Relaxed point defects in BeCN2 (Pmma)

Each is one defect in a periodic cell, named by the atoms that it adds and removes. Nearby atoms may have rearranged, and its site needn't be the most stable one. Unless it was free, the lattice is the bulk crystal's, which may come from another functional.

One Be vacancy (Be23C24N48), relaxed in r2SCAN:
95
Lattice="6.7486 -7.3918 0 -6.7486 -7.3918 0 -20.2457 0 -9.1167" pbc="T T T"
N -18.559 -12.828 -8.706
N -25.307 -6.883 -8.706
N -18.559 -10.125 -8.503
N -18.559 -7.47 -8.497
N -18.559 -4.85 -8.497
N -18.559 -2.195 -8.503
C -21.933 -9.856 -8.39
C -15.184 -9.856 -8.39
C -21.93 -7.39 -8.39
C -15.187 -7.39 -8.39
C -21.93 -4.93 -8.39
C -15.187 -4.93 -8.39
N -15.192 -11.088 -7.657
Be -18.559 -8.787 -7.656
N -21.94 -8.623 -7.657
N -15.177 -8.623 -7.657
N -21.937 -6.16 -7.658
Be -18.559 -6.16 -7.662
N -15.18 -6.16 -7.658
N -15.177 -3.697 -7.657
Be -18.559 -3.533 -7.656
Be -18.559 -11.492 -7.613
Be -11.81 -8.219 -7.613
N -11.81 -11.035 -6.053
N -18.559 -8.676 -6.053
N -18.559 -6.16 -6.069
Be -15.207 -11.088 -6.023
Be -15.162 -8.623 -6.023
Be -8.458 -8.623 -6.023
N -11.81 -8.547 -5.984
Be -15.115 -6.16 -6.025
Be -8.505 -6.16 -6.025
N -11.81 -3.773 -5.984
Be -15.162 -3.696 -6.023
N -11.81 -6.16 -5.903
C -11.81 -12.292 -5.356
C -18.559 -7.419 -5.356
C -11.81 -9.805 -5.294
C -11.81 -2.514 -5.294
C -11.81 -7.337 -5.186
C -11.81 -4.982 -5.186
N -15.184 -9.856 -5.118
N -8.436 -9.856 -5.118
N -15.146 -7.392 -5.118
N -8.474 -7.392 -5.118
N -15.146 -4.928 -5.118
N -8.474 -4.928 -5.118
N -5.061 -7.416 -4.072
N -5.061 -4.904 -4.072
N -5.061 -9.867 -4.003
N -11.81 -9.845 -4.003
N -11.81 -7.396 -3.888
N -11.81 -4.923 -3.888
C -8.412 -12.32 -3.833
C -8.436 -9.856 -3.832
C -15.161 -7.392 -3.833
C -8.459 -7.392 -3.833
C -8.459 -4.928 -3.833
C -8.436 -2.464 -3.832
Be -5.061 -6.16 -3.257
N -8.43 -11.087 -3.098
N -8.441 -8.624 -3.098
Be -5.061 -8.618 -3.129
N -1.681 -8.624 -3.098
N -8.453 -6.16 -3.098
N -1.67 -6.16 -3.098
N -8.441 -3.696 -3.098
Be -5.061 -3.702 -3.129
Be -5.061 -11.058 -3.036
Be -11.81 -8.654 -3.036
Be -11.81 -6.16 -3.002
N -5.061 -6.16 -1.675
Be -1.703 -11.088 -1.469
Be -8.452 -8.624 -1.469
N -5.061 -8.552 -1.469
Be -1.671 -8.624 -1.469
Be -8.48 -6.16 -1.47
Be -1.642 -6.16 -1.47
N -5.061 -3.768 -1.469
Be -1.671 -3.696 -1.469
N -5.061 -11.009 -1.388
N 1.687 -8.702 -1.388
N 1.687 -6.16 -1.379
C -5.061 -7.273 -0.878
C -5.061 -5.047 -0.878
C 1.687 -9.974 -0.677
C -5.061 -9.737 -0.677
C 1.687 -7.436 -0.665
C 1.687 -4.884 -0.665
N -1.704 -12.32 -0.562
N -1.687 -9.856 -0.561
N -1.67 -7.391 -0.562
N 5.044 -7.391 -0.562
N -1.67 -4.928 -0.562
N -1.687 -2.464 -0.561
